Relaxed structures: amorphous Ge18As16Si15Te41.8Se9.2

A learned potential made each cell by melting and quenching, and set its density. DFT then relaxed only the atoms.

A cell of the glass (As12Ge14Se7Si12Te33), relaxed in r2SCAN-D3:
78
Lattice="13.5991 0 0 0 13.5991 0 0 0 13.5991" pbc="T T T"
Te 7.567 4.081 0.239
Si 3.605 2.179 0.287
Se 3.612 4.458 0.39
Te 9.799 8.582 0.419
Ge 12.303 9.232 0.465
Se 6.644 7.69 0.953
Si 8.534 10.676 1.09
Te 11.358 5.343 1.407
Si 1.394 6.779 1.703
As 0.292 4.563 1.854
Si 6.911 5.678 2.033
Se 3.767 1.018 2.228
Ge 8.641 2.675 2.172
Te 10.202 12.219 2.183
As 6.698 9.767 2.428
Ge 4.579 4.991 2.538
Ge 0.013 8.571 2.492
Te 1.859 10.335 3.033
Te 13.565 0.334 3.106
Se 3.161 6.849 3.158
As 10.334 4.018 3.406
Ge 4.656 2.684 3.677
Te 6.375 12.709 3.809
Ge 7.047 1.74 3.861
As 8.102 4.817 3.945
Te 8.42 8.948 4.266
Si 9.764 11.076 4.375
Si 0.346 11.766 4.392
Te 0.318 4.495 4.507
Se 12.355 8.169 4.463
Ge 11.977 10.448 5.043
Ge 0.56 1.936 5.061
Si 8.311 12.567 5.428
Te 8.863 1.434 5.724
Te 3.274 1.731 5.751
Te 5.155 5.504 5.819
Te 4.505 9.497 6.284
Se 1.544 12.009 6.338
Te 8.895 6.409 7.019
Te 12.506 1.214 7.059
Si 4.086 3.731 7.24
Si 4.306 7.272 7.414
As 7.462 12.076 7.545
As 6.744 9.751 7.652
Te 11.977 10.389 7.658
Si 13.418 12.537 7.753
Te 1.879 6.929 7.879
Te 10.614 4.562 8.096
As 2.076 4.368 8.354
Te 5.788 2.475 8.483
Ge 9.483 11.547 8.937
Te 2.304 0.881 9.224
Ge 8.112 7.401 9.344
Te 5.496 6.832 9.642
As 5.601 10.205 9.849
Se 5.5 12.565 9.789
Te 10.648 0.372 9.939
As 0.573 12.641 10.013
Te 1.951 10.384 10.058
As 9.124 3.83 10.162
Te 13.014 3.929 10.6
As 2.903 4.477 10.689
Te 8.158 9.76 10.698
Ge 5.398 3.8 10.769
Si 1.544 2.574 10.966
Si 10.962 2.597 11.139
Te 9.294 6.175 11.329
Ge 3.737 12.849 11.549
Te 5.358 1.371 12.321
Te 12.998 7.36 12.361
Ge 10.454 12.829 12.454
Ge 2.02 10.076 12.768
Te 7.666 12.113 12.823
As 1.901 7.518 13.017
Te 1.291 1.473 13.199
Te 13.267 11.474 13.224
Te 4.411 10.943 13.449
Te 10.746 1.746 13.495

A cell of the glass (As14Ge15Se7Si12Te34), relaxed in r2SCAN-D3:
82
Lattice="13.8111 0 0 0 13.8111 0 0 0 13.8111" pbc="T T T"
Te 5.381 13.569 0.308
Ge 3.219 5.225 0.524
Si 12.204 11.496 0.689
Te 2.921 2.606 0.788
Te 0.46 12.959 0.821
As 13.613 5.046 1.033
Te 12.511 8.992 1.002
Si 12.954 1.259 1.246
Si 5.786 9.318 1.411
Te 9.051 6.227 1.465
Ge 10.388 3.998 1.609
As 9.354 1.773 1.686
Ge 6.613 5.462 1.672
As 3.744 12.12 1.71
Ge 2.878 7.307 2.027
As 7.274 12.681 2.022
As 0.658 2.98 2.115
Ge 11.093 12.197 2.649
Te 5.898 3.261 2.778
As 11.269 0.877 2.98
As 5.647 11.097 2.993
Te 5.409 7.364 3.114
Te 9.209 10.486 3.175
Se 11.938 4.321 3.377
Te 3.268 0.185 3.536
Ge 8.142 2.363 3.739
Te 1.333 10.369 3.657
Ge 12.712 11.2 4.31
Te 7.204 0.052 4.431
Ge 10.257 5.8 4.683
Te 1.276 6.802 4.767
Si 1.977 12.415 4.957
Te 13.513 13.593 5.441
Te 9.2 3.542 5.738
Te 12.06 9.138 5.776
Ge 9.659 10.24 5.799
As 0.272 4.742 6.009
Te 7.85 8.38 6.178
Te 3.675 1.919 6.583
Ge 2.943 7.495 6.705
Te 4.325 9.755 6.673
Ge 9.702 12.659 6.741
Te 4.798 5.631 6.759
Te 11.752 5.915 7.004
Si 2.713 11.728 7.066
Te 7.304 11.841 7.897
Si 13.38 12.76 7.889
Ge 9.318 7.111 8.002
Si 3.35 3.978 8.086
Si 1.264 5.055 8.118
As 0.788 10.747 8.071
Si 3.069 0.025 8.182
Se 7.041 2.039 8.214
Se 1.724 7.225 8.709
Te 11.072 1.436 8.802
As 11.197 12.595 8.827
As 0.862 0.686 8.88
As 10.118 9.196 9.214
Ge 6.479 0.072 9.464
Te 7.448 5.948 9.575
Si 8.778 1.972 9.718
Te 13.458 4.171 9.758
Te 7.877 10.267 10.131
Si 1.547 11.347 10.259
Te 3.993 3.323 10.421
As 4.142 13.779 10.35
Se 3.842 11.301 10.462
Te 9.274 4.249 10.735
Se 0.778 13.377 11.021
Se 8.077 0.372 11.215
Te 10.676 7.812 11.329
Ge 1.455 3.008 11.528
Te 0.852 9.44 11.732
Ge 5.777 7.917 11.981
Si 12.209 9.521 12.344
Se 11.236 11.595 12.419
Te 1.322 5.554 12.546
Te 12.09 1.92 12.779
Te 5.575 5.289 13.081
As 11.702 4.409 13.39
Te 7.669 9.064 13.626
Te 3.753 9.025 13.765

A cell of the glass (As12Ge14Se8Si12Te33), relaxed in r2SCAN-D3:
79
Lattice="13.6587 0 0 0 13.6587 0 0 0 13.6587" pbc="T T T"
Se 11.598 9.313 0.281
Ge 4.165 7.696 0.485
Te 12.995 12.794 0.494
Ge 5.59 1.182 0.718
Te 7.383 4.379 0.987
Ge 4.911 3.528 1.194
Ge 0.423 10.358 1.493
As 10.616 12.832 1.667
Te 0.122 3.136 1.811
Si 1.969 4.809 1.819
Ge 3.005 11.83 1.858
Te 1.366 7.243 2.022
Si 10.848 10.487 2.188
Ge 7.188 11.2 2.205
Te 4.758 9.879 2.343
Se 6.808 0.839 2.78
Te 9.985 2.673 3.142
Te 8.905 9.264 3.112
Se 3.139 0.156 3.406
As 3.627 4.035 3.383
Te 11.353 6.295 3.375
Te 4.778 6.388 3.356
Se 12.706 10.432 3.541
Si 12.144 3.973 3.562
Te 7.331 5.238 3.601
Si 5.24 0.12 4.272
Ge 13.645 7.353 4.412
Te 5.742 11.543 5.337
Te 1.34 5.157 5.382
Te 9.54 12.794 5.53
Te 10.032 1.812 5.761
Te 12.943 3.31 5.86
Te 2.632 8.849 6.017
Ge 2.512 11.6 6.158
Te 5.983 1.528 6.36
Te 6.215 6.532 6.641
Te 9.102 8.867 6.801
Ge 6.429 9.255 7.025
Te 13.461 12.184 7.082
Ge 7.374 12.823 7.145
Te 2.256 1.873 7.494
Te 12.812 8.162 7.717
As 10.454 5.552 7.902
As 4.009 5.704 7.919
Si 4.378 0.847 8.292
As 3.172 7.984 8.379
As 8.427 4.026 8.472
Si 1.215 13.465 8.585
Te 3.485 12.098 8.745
Si 9.209 7.374 8.839
Si 7.267 6.044 8.908
Se 10.829 1.494 9.042
Ge 0.965 7.209 9.34
As 11.603 9.817 9.326
Te 0.557 4.624 9.614
Te 6.718 9.844 9.663
Si 11.754 5.061 9.823
Se 5.396 1.577 10.139
As 5.228 5.734 10.143
Si 10.628 3.195 10.601
Se 0.589 0.259 10.757
As 10.005 8.503 10.771
As 13.587 10.264 10.771
Ge 11.847 0.418 10.909
Se 8.5 3.925 10.881
Ge 5.331 8.086 10.934
As 10.372 12.126 11.316
Ge 6.058 12.976 11.337
As 0.69 8.069 11.674
Te 11.492 6.616 11.794
Te 3.177 9.314 11.889
Si 12.105 11.021 12.478
Te 11.524 2.249 12.732
Te 7.775 1.064 12.774
Te 6.66 7.362 13.007
Te 3.166 4.616 13.223
Te 7.702 10.65 13.184
Te 3.888 13.148 13.249
Si 9.205 12.633 13.335

A cell of the glass (As12Ge14Se7Si12Te33), relaxed in r2SCAN-D3:
78
Lattice="13.5991 0 0 0 13.5991 0 0 0 13.5991" pbc="T T T"
Te 9 12.098 0.115
Si 10.794 4.438 0.617
Te 10.26 6.898 0.675
Se 8.882 3.286 1.167
Te 5.388 0.128 1.392
Te 11.831 0.485 1.52
As 7.154 6.812 1.5
Te 2.596 5.369 1.655
Ge 3.097 7.997 1.757
As 5.571 11.147 1.779
Te 1.744 11.375 2.051
Te 12.673 4.525 2.254
Si 7.85 11.468 2.388
Ge 7.882 4.784 2.732
Se 8.71 9.441 2.995
Te 1.856 1.865 3.08
Si 12.915 2.187 3.109
Te 5.353 7.386 3.334
Te 12.328 8.972 3.322
Te 5.878 3.296 3.444
As 4.032 5.121 3.825
As 8.318 13.281 3.849
Si 1.969 13.082 3.903
Si 0.744 10.278 4.109
As 10.65 12.502 4.387
Te 9.697 5.523 4.508
Si 10.364 10.086 4.498
Se 2.522 8.874 4.764
Se 4.072 12.845 4.849
As 0.332 12.219 5.396
Te 12.395 2.255 5.557
Ge 9.685 2.554 5.664
Si 7.777 12.545 6.088
Ge 4.111 1.217 6.299
Te 7.254 10.105 6.515
Te 13.125 7.248 6.714
Si 1.994 7.724 6.707
As 9.767 9.298 6.694
Te 10.121 13.139 6.89
Te 3.287 5.545 7.004
Ge 9.509 6.685 6.964
Te 6.79 6.483 7.116
Ge 6.769 3.505 7.234
Ge 2.104 11.877 7.188
Te 6.306 0.373 7.574
Te 1.674 0.852 8.183
Te 9.301 3.377 8.225
Te 3.22 8.89 8.629
Te 13.497 10.905 8.656
Se 5.083 3.365 9.178
Ge 13.551 6.873 9.347
Se 0.313 4.405 9.429
As 3.749 6.377 9.462
As 6.118 7.232 9.539
Ge 10.761 9.518 9.58
Te 10.845 6.681 9.919
Si 0.447 13.028 9.923
Te 8.231 10.21 10.199
Te 11.733 0.181 10.669
Si 6.311 3.697 11.022
As 7.501 5.776 11.037
Ge 0.944 9.735 10.971
Te 8.01 1.772 11.27
Te 5.336 12.014 11.378
Si 13.561 4.313 11.653
Te 1.714 12.273 11.889
As 11.255 3.681 12.026
Te 12.024 10.05 12.203
Ge 11.797 7.492 12.274
Te 1.265 2.378 12.606
Te 0.62 6.571 12.685
Te 4.403 8.251 12.713
As 8.269 9.717 12.745
Ge 12.385 1.61 12.773
Ge 6.842 13.586 12.793
Se 4.944 3.948 12.878
Ge 6.043 6.071 13.012
Si 5.944 10.304 13.104

A cell of the glass (As14Ge15Se7Si12Te34), relaxed in r2SCAN-D3:
82
Lattice="13.8111 0 0 0 13.8111 0 0 0 13.8111" pbc="T T T"
As 10.193 8.083 0.213
Te 6.664 5.978 0.506
Si 4.598 7.426 0.455
Ge 0.72 11.446 0.633
Se 13.369 2.465 1.185
Ge 4.599 12.656 1.152
Si 11.864 0.753 1.488
As 11.854 9.651 1.477
As 8.584 12.931 1.631
Si 9.597 1.325 1.674
As 8.398 9.053 1.653
Te 5.454 1.297 1.813
Se 1.616 9.192 1.772
Ge 2.063 5.811 2.159
Te 2.072 13.259 2.194
As 3.518 7.74 2.564
As 7.459 7.046 2.772
Si 13.482 8.62 2.922
As 12.396 12.82 2.962
Si 7.264 0.329 3.2
Te 3.366 3.834 3.244
Te 13.482 6.101 3.157
Te 5.54 11.072 3.199
Te 9.738 5.827 3.258
As 10.182 9.681 3.292
Si 10.121 12.081 3.278
Se 8.778 1.982 3.741
Ge 2.294 12.285 4.718
Te 12.074 2.797 4.982
As 6.462 12.677 4.996
Ge 12.083 0.21 5.064
Te 13.404 9.724 5.176
Ge 2.375 9.785 5.213
Ge 3.514 5.111 5.478
Si 8.933 6.077 5.645
Te 4.197 0.19 5.681
Te 10.001 12.647 5.78
Te 7.142 4.24 5.939
Te 7.464 8.129 6.116
Te 0.57 13.615 6.384
Ge 5.602 6.326 6.495
Te 1.43 6.217 6.573
Se 3.852 3.439 7.184
Te 10.822 5.906 7.304
Ge 11.298 3.248 7.509
Te 3.133 10.471 7.682
Se 7.61 0.824 7.794
Ge 8.731 2.952 7.787
Ge 13.267 11.572 8.028
Ge 3.407 13.051 8.244
Si 2.95 5.216 8.356
Te 11.45 13.502 8.696
Te 8.465 10.413 8.804
Te 4.878 6.736 8.949
Ge 0.05 2.35 8.984
Te 1.075 8.164 9.596
Ge 1.496 0.331 9.855
Si 6.943 0.615 9.964
Te 11.484 8.448 10.005
Te 5.288 12.562 10.033
Te 8.298 4.142 10.059
Si 10.021 11.979 10.064
Se 0.618 11.984 10.225
Te 1.726 4.152 10.266
Ge 13.353 5.949 10.346
As 8.863 8.36 10.4
Te 5.998 2.8 10.743
Te 12.403 2.759 11.215
As 11.392 10.609 11.532
Te 8.771 13.655 11.528
Si 1.875 8.15 11.945
Te 2.232 0.792 12.443
As 3.486 6.444 12.431
As 9.229 9.771 12.427
Te 2.821 10.544 12.383
Si 13.646 1.441 12.936
Te 13.673 6.824 12.993
Te 5.351 9.597 13.244
Se 12.306 13.385 13.335
Te 8.936 2.774 13.553
As 1.771 5.099 13.622
Te 10.208 5.285 13.658

A cell of the glass (As12Ge14Se8Si12Te33), relaxed in r2SCAN-D3:
79
Lattice="13.6587 0 0 0 13.6587 0 0 0 13.6587" pbc="T T T"
Te 2.58 0.531 0.092
Si 10.192 1.589 0.301
Te 4.111 2.815 0.323
Se 7.048 8.156 0.255
Te 0.454 11.162 0.441
Si 2.384 9.526 0.612
Te 6.077 11.763 0.66
Te 10.784 7.387 0.88
As 0.126 4.672 1.041
Si 11.386 4.944 1.04
Te 12.209 0.602 1.29
Te 8.192 1.52 1.923
As 3.849 11.04 1.882
Te 2.052 7.611 2.167
As 2.55 13.055 2.557
Te 0.27 2.692 2.759
Se 10.464 4.444 3.048
Ge 4.377 2.93 3.104
Ge 10.632 6.907 3.449
Ge 10.71 11.617 3.374
Te 4.805 0.388 3.595
Te 6.54 4.258 3.638
Te 8.414 10.267 3.578
Se 5.379 6.543 3.878
Te 2.376 4.14 4.149
Te 4.77 10.001 4.081
Te 12.377 9.722 4.177
Si 2.378 9.027 4.26
Ge 8.452 7.825 4.392
Ge 1.022 10.974 4.648
As 10.001 13.49 5.039
Te 12.286 0.983 5.387
As 10.941 3.16 5.985
Si 4.842 6.839 6.13
Te 2.359 7.342 6.234
As 2.229 0.749 6.29
Te 12.677 5.098 6.271
Te 9.546 8.078 6.935
Se 5.755 8.757 7.053
Ge 1.689 10.655 7.182
Te 4.343 13.131 7.15
As 2.802 2.887 7.439
Te 9.651 12.337 7.367
Te 6.108 5.146 7.527
Si 7.347 7.325 7.893
Ge 0.622 3.923 7.99
Te 0.655 13.089 7.993
Si 10.828 2.724 8.29
Te 13.127 9.587 8.401
Si 9.65 0.723 8.846
Ge 11.208 6.571 8.791
Se 12.884 2.458 9.292
Te 9.438 4.571 9.267
Ge 2.927 13.316 9.343
Se 1.464 5.598 9.433
Te 7.283 1.452 9.461
Te 3.047 2.174 10.003
As 3.161 9.567 10.087
Ge 7.599 7.676 10.277
Si 0.802 9.481 10.509
Te 6.831 10.242 10.492
Se 10.849 0.022 10.676
Ge 13.059 5.661 10.701
Ge 9.674 10.457 10.72
Se 9.876 7.866 10.994
As 3.099 11.776 11.243
As 0.617 11.674 11.509
As 7.041 0.305 11.749
Ge 6.461 6.546 12.228
Te 0.089 7.778 12.23
Te 3.86 6.378 12.256
Si 3.66 8.898 12.337
Si 9.37 0.002 12.421
Te 13.381 3.388 12.442
As 10.676 3.668 12.766
Si 5.844 9.734 12.838
Te 7.738 4.592 13.402
Te 9.571 11.316 13.356
Ge 6.711 2.151 13.472
